Relaxed surfaces of InZnGeAs3 (C222)

Miller indices refer to the conventional cell with roughly a = 17.3 Å, b = 5.8 Å, c = 5.8 Å. A slab's termination, or an adsorbate's site, needn't be the most stable one. Unless it was free, the lattice is the bulk crystal's, which may come from another functional.

A (001) slab (12 As, 4 Ge, 4 In and 4 Zn atoms), relaxed in r2SCAN with the first 12 atoms held:
24
Lattice="5.7885 0 0 -2.8942 8.7101 0 0 0 24.5478" pbc="T T F"
In 2.894 0 10.079
Ge 0 2.962 10.079
Ge 2.894 5.748 10.079
As -1.447 4.355 11.528
As 1.45 1.625 11.559
As 1.445 7.085 11.559
In 0 0 12.988
Zn 2.894 3.008 12.988
Zn 0 5.702 12.988
As 4.339 1.625 14.418
As 1.447 4.355 14.449
As -1.445 7.085 14.418
In 0.647 0.639 6.618
Zn 2.569 2.264 7.62
Zn -0.097 5.761 8.114
As 4.606 1.457 8.505
As -1.75 7.288 8.489
As 1.57 4.249 8.605
Ge 0.052 2.95 15.911
Ge 2.82 5.738 15.915
In 0.096 8.699 16.072
As 3.85 3.872 17.296
As 1.954 2.171 17.424
As 1.601 7.059 17.503

A (011) slab (36 As, 12 Ge, 12 In and 12 Zn atoms), relaxed in r2SCAN:
72
Lattice="8.2074 0 0 0 17.4202 0 0 0 24.6384" pbc="T T F"
As 6.253 10.254 6.837
As 2.019 4.387 6.916
As 2.031 10.361 6.906
As 2.07 15.752 6.872
As 6.288 4.269 7.136
As 6.188 15.55 7.067
Zn 4.195 11.359 7.628
In 4.135 17.064 7.573
Zn 4.123 5.381 7.657
Ge 0.12 5.493 7.741
Ge 8.198 11.374 7.679
In 0.025 17.074 7.651
Zn 2.114 14.578 9.041
As 4.093 1.721 9.135
Zn 2.056 3.165 9.098
In 2.119 8.839 9.077
In 6.165 8.862 9.118
As 0.046 1.713 9.252
Ge 6.175 3.042 9.251
As 4.144 7.194 9.254
As 4.118 13.123 9.298
As 0.069 13.158 9.291
Ge 6.176 14.478 9.266
As 0.046 7.264 9.363
As 2.118 4.432 11.239
As 2.104 10.367 11.248
As 2.065 15.847 11.198
In 0.058 0.091 11.344
In 4.099 0.096 11.28
As 6.195 4.451 11.297
Ge 4.149 5.861 11.337
As 6.211 10.439 11.266
Zn 0.091 11.762 11.345
As 6.194 15.905 11.283
Zn 0.066 5.794 11.363
Ge 4.126 11.765 11.351
Ge 2.125 3.055 13.287
Zn 6.16 3.052 13.294
In 6.193 8.801 13.294
As 0.056 13.161 13.341
Zn 6.185 14.504 13.276
Ge 2.102 14.572 13.301
As 0.039 1.729 13.372
As 4.147 1.657 13.39
As 4.186 7.137 13.441
As 0.057 7.195 13.356
In 2.152 8.807 13.359
As 4.133 13.142 13.399
As 2.133 4.413 15.341
As 6.182 4.448 15.348
As 6.205 15.974 15.275
Ge 0.074 5.768 15.372
As 6.205 10.423 15.386
Ge 0.076 11.752 15.387
As 2.107 15.904 15.384
In 0.086 0.151 15.521
As 2.158 10.431 15.503
Zn 4.194 11.875 15.54
In 4.132 0.129 15.561
Zn 4.137 5.868 15.597
Ge 6.131 14.203 16.897
Zn 2.056 2.649 17.011
Ge 6.26 2.664 16.959
In 6.226 8.364 16.988
Zn 2.127 14.091 16.981
In 2.116 8.354 17.066
As 8.17 12.979 17.502
As 0.063 6.84 17.572
As 4.22 1.651 17.733
As 4.232 13.098 17.722
As 8.205 1.544 17.802
As 4.181 7.042 17.766

A (201) slab (18 As, 6 Ge, 6 In and 6 Zn atoms), relaxed in r2SCAN with the first 14 atoms held:
36
Lattice="5.7885 0 0 -2.8942 10.4747 0 0 0 28.3888" pbc="T T F"
As 1.447 2.032 11.542
Zn 2.894 3.963 12.008
As 1.45 5.906 12.429
In 2.894 8.08 12.757
As 1.45 10.254 13.084
Zn 0 1.722 13.505
As 4.341 3.654 13.971
Ge 0 5.617 14.402
As -1.45 7.551 14.89
In 0 9.696 15.176
As 1.445 1.367 15.461
Ge 2.894 3.3 15.95
As 1.447 5.264 16.381
Zn 2.894 7.195 16.846
As 0.956 2.726 7.323
As 1.346 6.991 7.879
Zn 2.708 1.369 7.962
In 2.497 4.722 8.221
Zn 2.653 8.608 9.008
As 4.397 0.356 9.202
Ge -0.003 2.379 9.578
As 4.35 4.323 10.028
In 0.154 6.453 10.196
As -1.371 8.562 10.616
Ge 2.878 0.067 11.159
As 1.464 9.151 17.227
In 0.068 0.788 17.7
As 4.358 2.983 17.91
Zn 0.052 4.89 18.41
As -1.352 6.875 18.739
Ge 0.006 8.931 19.241
In 2.493 2.574 19.685
As 1.342 0.237 19.983
Ge 2.505 6.668 20.144
As 1.269 4.686 20.594
As 1.539 8.604 21.061
